Relaxed surfaces of PdCuO2 (Pmmm)

Miller indices refer to the conventional cell with roughly a = 2.9 Å, b = 3.0 Å, c = 5.3 Å. A slab's termination, or an adsorbate's site, needn't be the most stable one. Unless it was free, the lattice is the bulk crystal's, which may come from another functional.

A (100) slab (6 Cu, 12 O and 6 Pd atoms), relaxed in RPBE:
24
Lattice="3.1003 0 0 0 10.6403 0 0 0 23.3733" pbc="T T F"
O 1.55 3.992 7.323
O 1.55 6.648 7.323
Pd 0 5.32 7.384
Cu 1.55 2.721 8.655
Cu 1.55 7.919 8.655
Pd 0 0 10.04
O 1.55 1.372 10.052
O 1.55 9.268 10.052
O 1.55 3.965 10.297
Pd 0 5.32 10.29
O 1.55 6.675 10.297
Cu 1.55 2.58 11.687
Cu 1.55 8.06 11.687
O 1.55 3.965 13.077
Pd 0 5.32 13.083
O 1.55 6.675 13.077
Pd 0 0 13.333
O 1.55 1.372 13.322
O 1.55 9.268 13.322
Cu 1.55 2.721 14.719
Cu 1.55 7.919 14.718
Pd 0 5.32 15.989
O 1.55 3.992 16.05
O 1.55 6.648 16.05

A (100) slab with CO added as an adsorbate (1 C, 12 Cu, 25 O and 12 Pd atoms, net moment 0.4 μB), relaxed in RPBE with the first 26 atoms held:
50
Lattice="6.2006 0 0 0 10.6403 0 0 0 23.3733" pbc="T T F"
O 1.55 3.992 6.073
O 4.65 3.992 6.073
Pd 0 5.32 6.134
Pd 3.1 5.32 6.134
O 1.55 6.648 6.073
O 4.65 6.648 6.073
Cu 1.55 2.721 7.405
Cu 4.65 2.721 7.405
Cu 1.55 7.919 7.405
Cu 4.65 7.919 7.405
Pd 0 0 8.79
Pd 3.1 0 8.79
O 1.55 1.372 8.802
O 4.65 1.372 8.802
O 1.55 9.268 8.802
O 4.65 9.268 8.802
O 1.55 3.965 9.047
O 4.65 3.965 9.047
Pd 0 5.32 9.04
Pd 3.1 5.32 9.04
O 1.55 6.675 9.047
O 4.65 6.675 9.047
Cu 1.55 2.58 10.437
Cu 4.65 2.58 10.437
Cu 1.55 8.06 10.437
Cu 4.65 8.06 10.437
Pd 6.199 5.311 11.848
O 1.541 6.664 11.827
O 4.656 6.664 11.827
O 1.566 3.947 11.875
O 4.631 3.947 11.874
Pd 3.099 5.318 11.856
Pd 3.1 0.013 12.047
O 1.535 1.365 12.033
O 4.665 1.365 12.034
O 1.556 9.272 12.031
O 4.645 9.273 12.031
Pd 0 10.63 12.008
Cu 1.325 2.739 13.506
Cu 4.871 2.74 13.505
Cu 1.547 7.971 13.454
Cu 4.65 7.971 13.454
C 6.198 1.754 14.655
Pd 3.097 5.406 14.712
O 1.548 4.104 14.826
O 4.646 4.103 14.826
Pd 6.197 5.423 14.762
O 1.55 6.739 14.812
O 4.643 6.739 14.812
O 6.194 1.099 15.613

A (100) slab with CO added as an adsorbate (1 C, 12 Cu, 25 O and 12 Pd atoms, net moment 0.7 μB), relaxed in RPBE with the first 26 atoms held:
50
Lattice="6.2006 0 0 0 10.6403 0 0 0 23.3733" pbc="T T F"
O 1.55 3.992 6.073
O 4.65 3.992 6.073
Pd 0 5.32 6.134
Pd 3.1 5.32 6.134
O 1.55 6.648 6.073
O 4.65 6.648 6.073
Cu 1.55 2.721 7.405
Cu 4.65 2.721 7.405
Cu 1.55 7.919 7.405
Cu 4.65 7.919 7.405
Pd 0 0 8.79
Pd 3.1 0 8.79
O 1.55 1.372 8.802
O 4.65 1.372 8.802
O 1.55 9.268 8.802
O 4.65 9.268 8.802
O 1.55 3.965 9.047
O 4.65 3.965 9.047
Pd 0 5.32 9.04
Pd 3.1 5.32 9.04
O 1.55 6.675 9.047
O 4.65 6.675 9.047
Cu 1.55 2.58 10.437
Cu 4.65 2.58 10.437
Cu 1.55 8.06 10.437
Cu 4.65 8.06 10.437
O 4.661 3.967 11.84
O 1.555 6.666 11.847
O 4.66 6.674 11.838
O 1.561 3.945 11.881
Pd 0.015 5.31 11.859
Pd 3.106 5.313 11.853
O 1.54 1.331 11.991
O 4.625 9.285 12.024
Pd 3.092 10.634 12.031
Pd 6.191 10.624 12.049
O 4.65 1.376 12.055
O 1.546 9.246 12.066
Cu 4.465 7.994 13.417
Cu 1.68 2.53 13.46
Cu 4.654 2.756 13.458
Cu 1.588 7.873 13.49
O 4.635 4.036 14.798
Pd 3.114 5.342 14.796
O 4.427 6.839 14.786
Pd 6.161 5.358 14.928
O 1.559 6.62 14.86
O 2 3.407 15.116
C 0.992 3.893 15.835
O 0.652 3.619 16.957

A (100) slab with CO added as an adsorbate (1 C, 12 Cu, 25 O and 12 Pd atoms), relaxed in RPBE with the first 26 atoms held:
50
Lattice="6.2006 0 0 0 10.6403 0 0 0 23.3733" pbc="T T F"
O 1.55 3.992 6.073
O 4.65 3.992 6.073
Pd 0 5.32 6.134
Pd 3.1 5.32 6.134
O 1.55 6.648 6.073
O 4.65 6.648 6.073
Cu 1.55 2.721 7.405
Cu 4.65 2.721 7.405
Cu 1.55 7.919 7.405
Cu 4.65 7.919 7.405
Pd 0 0 8.79
Pd 3.1 0 8.79
O 1.55 1.372 8.802
O 4.65 1.372 8.802
O 1.55 9.268 8.802
O 4.65 9.268 8.802
O 1.55 3.965 9.047
O 4.65 3.965 9.047
Pd 0 5.32 9.04
Pd 3.1 5.32 9.04
O 1.55 6.675 9.047
O 4.65 6.675 9.047
Cu 1.55 2.58 10.437
Cu 4.65 2.58 10.437
Cu 1.55 8.06 10.437
Cu 4.65 8.06 10.437
O 4.651 3.97 11.832
O 1.55 6.665 11.836
O 4.651 6.666 11.817
O 1.55 3.901 11.937
Pd 0.005 5.314 11.858
Pd 3.096 5.314 11.858
Pd 0.001 0.012 12.033
Pd 3.1 0.012 12.033
O 1.55 1.36 11.983
O 1.55 9.281 12.023
O 4.651 9.283 12.039
O 4.651 1.39 12.081
Cu 4.652 2.779 13.477
Cu 1.55 7.982 13.453
Cu 4.651 7.98 13.452
Cu 1.551 2.72 13.559
Pd 0 5.433 14.75
Pd 3.102 5.433 14.75
O 4.651 4.075 14.799
O 4.651 6.748 14.809
O 1.551 6.767 14.829
O 1.551 4.154 14.871
C 1.553 1.436 15.001
O 1.555 0.943 16.032

A (100) slab with CO2H added as an adsorbate (1 C, 12 Cu, 1 H, 26 O and 12 Pd atoms, net moment 0.4 μB), relaxed in RPBE with the first 26 atoms held:
52
Lattice="6.2006 0 0 0 10.6403 0 0 0 23.3733" pbc="T T F"
O 1.55 3.992 6.073
O 4.65 3.992 6.073
Pd 0 5.32 6.134
Pd 3.1 5.32 6.134
O 1.55 6.648 6.073
O 4.65 6.648 6.073
Cu 1.55 2.721 7.405
Cu 4.65 2.721 7.405
Cu 1.55 7.919 7.405
Cu 4.65 7.919 7.405
Pd 0 0 8.79
Pd 3.1 0 8.79
O 1.55 1.372 8.802
O 4.65 1.372 8.802
O 1.55 9.268 8.802
O 4.65 9.268 8.802
O 1.55 3.965 9.047
O 4.65 3.965 9.047
Pd 0 5.32 9.04
Pd 3.1 5.32 9.04
O 1.55 6.675 9.047
O 4.65 6.675 9.047
Cu 1.55 2.58 10.437
Cu 4.65 2.58 10.437
Cu 1.55 8.06 10.437
Cu 4.65 8.06 10.437
O 4.651 3.966 11.829
Pd 0.002 5.315 11.832
Pd 3.099 5.315 11.833
O 1.55 6.665 11.831
O 4.651 6.667 11.82
O 1.55 3.953 11.885
O 1.55 1.324 11.99
O 4.65 1.378 12.076
O 1.55 9.252 12.057
O 4.65 9.265 12.069
Pd 3.105 10.626 12.057
Pd 6.195 10.626 12.058
Cu 1.551 2.532 13.454
Cu 4.65 2.774 13.484
Cu 1.55 7.92 13.478
Cu 4.65 7.966 13.481
Pd 3.113 5.39 14.818
Pd 6.187 5.391 14.817
O 4.651 4.046 14.854
O 1.55 6.684 14.856
O 4.65 6.739 14.857
O 1.548 3.734 15.019
O 1.564 1.788 16.182
C 1.548 3.007 16.166
O 1.532 3.803 17.265
H 1.529 3.2 18.031

A (100) slab with CO2H added as an adsorbate (1 C, 12 Cu, 1 H, 26 O and 12 Pd atoms, net moment 0.6 μB), relaxed in RPBE with the first 26 atoms held:
52
Lattice="6.2006 0 0 0 10.6403 0 0 0 23.3733" pbc="T T F"
O 1.55 3.992 6.073
O 4.65 3.992 6.073
Pd 0 5.32 6.134
Pd 3.1 5.32 6.134
O 1.55 6.648 6.073
O 4.65 6.648 6.073
Cu 1.55 2.721 7.405
Cu 4.65 2.721 7.405
Cu 1.55 7.919 7.405
Cu 4.65 7.919 7.405
Pd 0 0 8.79
Pd 3.1 0 8.79
O 1.55 1.372 8.802
O 4.65 1.372 8.802
O 1.55 9.268 8.802
O 4.65 9.268 8.802
O 1.55 3.965 9.047
O 4.65 3.965 9.047
Pd 0 5.32 9.04
Pd 3.1 5.32 9.04
O 1.55 6.675 9.047
O 4.65 6.675 9.047
Cu 1.55 2.58 10.437
Cu 4.65 2.58 10.437
Cu 1.55 8.06 10.437
Cu 4.65 8.06 10.437
O 4.649 3.965 11.827
Pd 3.098 5.314 11.824
Pd 6.198 5.312 11.824
O 1.548 6.664 11.825
O 4.648 6.664 11.815
O 1.547 3.961 11.863
O 1.559 1.338 12.02
O 4.653 1.366 12.058
O 1.55 9.248 12.075
O 4.659 9.26 12.072
Pd 0.003 10.626 12.066
Pd 3.107 10.621 12.069
Cu 1.592 2.584 13.472
Cu 4.632 2.718 13.471
Cu 1.512 7.894 13.479
Cu 4.684 7.94 13.473
Pd 6.174 5.311 14.831
Pd 3.108 5.355 14.779
O 1.521 6.63 14.83
O 4.662 6.679 14.815
O 4.605 3.969 14.868
O 1.615 3.779 15.033
H 3.609 3.214 16.118
C 1.667 3.068 16.28
O 2.903 2.826 16.714
O 0.656 2.724 16.837

A (100) slab with CO2H added as an adsorbate (1 C, 12 Cu, 1 H, 26 O and 12 Pd atoms, net moment 0.3 μB), relaxed in RPBE with the first 26 atoms held:
52
Lattice="6.2006 0 0 0 10.6403 0 0 0 23.3733" pbc="T T F"
O 1.55 3.992 6.073
O 4.65 3.992 6.073
Pd 0 5.32 6.134
Pd 3.1 5.32 6.134
O 1.55 6.648 6.073
O 4.65 6.648 6.073
Cu 1.55 2.721 7.405
Cu 4.65 2.721 7.405
Cu 1.55 7.919 7.405
Cu 4.65 7.919 7.405
Pd 0 0 8.79
Pd 3.1 0 8.79
O 1.55 1.372 8.802
O 4.65 1.372 8.802
O 1.55 9.268 8.802
O 4.65 9.268 8.802
O 1.55 3.965 9.047
O 4.65 3.965 9.047
Pd 0 5.32 9.04
Pd 3.1 5.32 9.04
O 1.55 6.675 9.047
O 4.65 6.675 9.047
Cu 1.55 2.58 10.437
Cu 4.65 2.58 10.437
Cu 1.55 8.06 10.437
Cu 4.65 8.06 10.437
O 4.65 3.971 11.828
Pd 0.002 5.32 11.834
Pd 3.098 5.32 11.834
O 1.55 6.669 11.835
O 4.65 6.672 11.825
O 1.55 3.953 11.887
O 1.55 1.331 11.994
O 4.65 1.386 12.081
O 1.55 9.257 12.053
O 4.65 9.271 12.064
Pd 3.105 10.632 12.055
Pd 6.196 10.632 12.055
Cu 1.55 2.563 13.449
Cu 4.65 2.79 13.486
Cu 1.55 7.937 13.486
Cu 4.65 7.982 13.484
Pd 3.119 5.418 14.828
Pd 6.182 5.418 14.828
O 4.65 4.069 14.855
O 1.55 6.714 14.879
O 4.65 6.765 14.872
O 1.55 3.812 15.003
O 1.55 1.776 15.968
C 1.55 2.986 16.105
H 1.55 4.558 17.19
O 1.55 3.588 17.307
